Relaxed structures: P63/mmc Sr(0001) on I4/mmm TiAl3(112)

7 cells of Sr(0001) on 4 of TiAl3(112), with [1-540] along [1-10]; the film is strained by +3.2% and −4.6% in the plane and +0.0% along its normal. The learned potential PET-MAD placed the film on the substrate, for up to three pairs of terminations. DFT then relaxed up to 6 Å on each side of the interface, with the rest of the substrate held and the rest of the film rigid, and the same atoms of each slab alone.

The interface (Al72Sr28Ti24), relaxed in r2SCAN+rVV10:
124
Lattice="0 10.7922 0 -10.1089 -5.3961 0 0 0 38.4" pbc="T T F"
Al -9.789 -4.007 6.824
Al -9.791 -1.381 6.826
Al -4.737 -1.381 6.826
Al -7.389 0.003 6.771
Al -2.335 0.003 6.771
Al -9.789 1.389 6.824
Al -4.735 1.389 6.824
Al -9.791 4.015 6.826
Al -4.737 4.015 6.826
Al -7.389 5.4 6.771
Al -2.335 5.4 6.771
Al -4.735 6.785 6.824
Ti -7.196 -2.696 6.878
Ti -7.196 2.7 6.878
Ti -2.141 2.7 6.878
Ti -2.141 8.097 6.878
Al -8.3 -4.047 9.096
Al -5.748 -2.697 9.131
Al -8.299 -1.349 9.096
Al -3.244 -1.349 9.096
Ti -5.78 0.001 9.068
Ti -0.726 0.001 9.068
Al -8.3 1.349 9.096
Al -3.245 1.349 9.096
Al -5.748 2.699 9.131
Al -0.694 2.699 9.131
Al -8.299 4.047 9.096
Al -3.244 4.047 9.096
Ti -5.78 5.397 9.068
Ti -0.726 5.397 9.068
Al -3.245 6.745 9.096
Al -0.694 8.095 9.131
Ti -9.375 -2.698 11.377
Al -6.848 -1.349 11.377
Al -9.375 0 11.377
Al -4.321 0 11.377
Al -6.848 1.349 11.377
Al -1.793 1.349 11.377
Ti -9.375 2.698 11.377
Ti -4.321 2.698 11.377
Al -6.848 4.047 11.377
Al -1.793 4.047 11.377
Al -9.375 5.396 11.377
Al -4.321 5.396 11.377
Al -6.848 6.745 11.377
Al -1.793 6.745 11.377
Ti -4.321 8.094 11.377
Al -1.793 9.443 11.377
Al -7.935 -2.698 13.659
Al -5.408 -1.349 13.659
Ti -7.935 0 13.659
Ti -2.88 0 13.659
Al -5.408 1.349 13.659
Al -0.353 1.349 13.659
Al -7.935 2.698 13.659
Al -2.88 2.698 13.659
Al -5.408 4.047 13.659
Al -0.353 4.047 13.659
Ti -7.935 5.396 13.659
Ti -2.88 5.396 13.659
Al -5.408 6.745 13.659
Al -0.353 6.745 13.659
Al -2.88 8.094 13.659
Al -0.353 9.443 13.659
Al -3.962 -1.333 15.935
Al -6.489 0.004 15.908
Al -1.447 0.009 15.931
Ti -1.418 2.697 15.946
Al -3.993 4.045 15.906
Al -9.032 4.062 15.904
Al -6.477 5.417 15.916
Al -1.411 5.412 15.895
Al -9 -4.051 15.975
Ti -6.486 -2.691 15.959
Al -9.031 -1.352 15.953
Al -9.006 1.339 15.951
Al -3.957 1.354 15.96
Ti -6.475 2.697 16.002
Al -3.941 6.727 15.955
Ti -1.428 8.1 16.024
Al -2.473 4.088 18.002
Ti -5.077 0.022 18.137
Al -7.543 4.165 18.087
Al -7.503 -1.34 18.166
Ti -0.013 0.007 18.157
Ti -5.054 5.395 18.199
Ti -0.023 5.423 18.187
Al -4.874 8.128 18.197
Al -2.489 -1.262 18.258
Al -7.496 1.302 18.256
Al -2.429 1.363 18.258
Al -9.841 2.714 18.253
Al -2.499 6.691 18.303
Al -7.532 6.75 18.322
Al -10.064 -2.649 18.387
Al -4.906 2.706 18.428
Sr -8.338 -0.407 21.121
Sr -3.931 0.379 21.109
Sr -6.926 3.416 21.104
Sr -2.557 4.232 21.081
Sr -1.149 8.067 21.144
Sr -9.719 -4.253 21.241
Sr -5.47 7.34 21.204
Sr -6.273 0.951 24.691
Sr -1.952 1.73 24.727
Sr -9.158 4.03 24.73
Sr -4.832 4.815 24.681
Sr -0.503 5.572 24.68
Sr -3.389 8.673 24.747
Sr -7.731 -2.896 24.766
Sr -9.78 -4.089 28.259
Sr -8.336 -0.234 28.259
Sr -4.004 0.537 28.259
Sr -6.892 3.62 28.259
Sr -2.56 4.391 28.259
Sr -5.448 7.474 28.259
Sr -1.116 8.245 28.259
Sr -7.726 -2.92 31.679
Sr -6.282 0.934 31.679
Sr -1.949 1.705 31.679
Sr -9.17 4.018 31.679
Sr -4.838 4.789 31.679
Sr -0.505 5.56 31.679
Sr -3.393 8.643 31.679

The strained slab of P63/mmc Sr(0001) alone (Sr28), relaxed in r2SCAN+rVV10:
28
Lattice="0 10.7922 0 -10.1089 -5.3961 0 0 0 24" pbc="T T F"
Sr -9.722 -4.064 6.828
Sr -8.278 -0.21 6.828
Sr -3.945 0.561 6.828
Sr -6.833 3.644 6.828
Sr -2.501 4.415 6.828
Sr -5.389 7.499 6.828
Sr -1.057 8.27 6.828
Sr -7.681 -2.843 10.246
Sr -6.237 1.011 10.246
Sr -1.905 1.782 10.246
Sr -9.125 4.095 10.246
Sr -4.793 4.866 10.246
Sr -0.46 5.637 10.246
Sr -3.349 8.72 10.246
Sr -9.724 -3.962 13.751
Sr -8.28 -0.107 13.751
Sr -3.947 0.664 13.751
Sr -6.835 3.747 13.751
Sr -2.503 4.518 13.751
Sr -5.391 7.601 13.751
Sr -1.059 8.372 13.751
Sr -7.669 -2.793 17.172
Sr -6.225 1.061 17.172
Sr -1.893 1.832 17.172
Sr -9.113 4.145 17.172
Sr -4.781 4.916 17.172
Sr -0.448 5.687 17.172
Sr -3.337 8.77 17.172
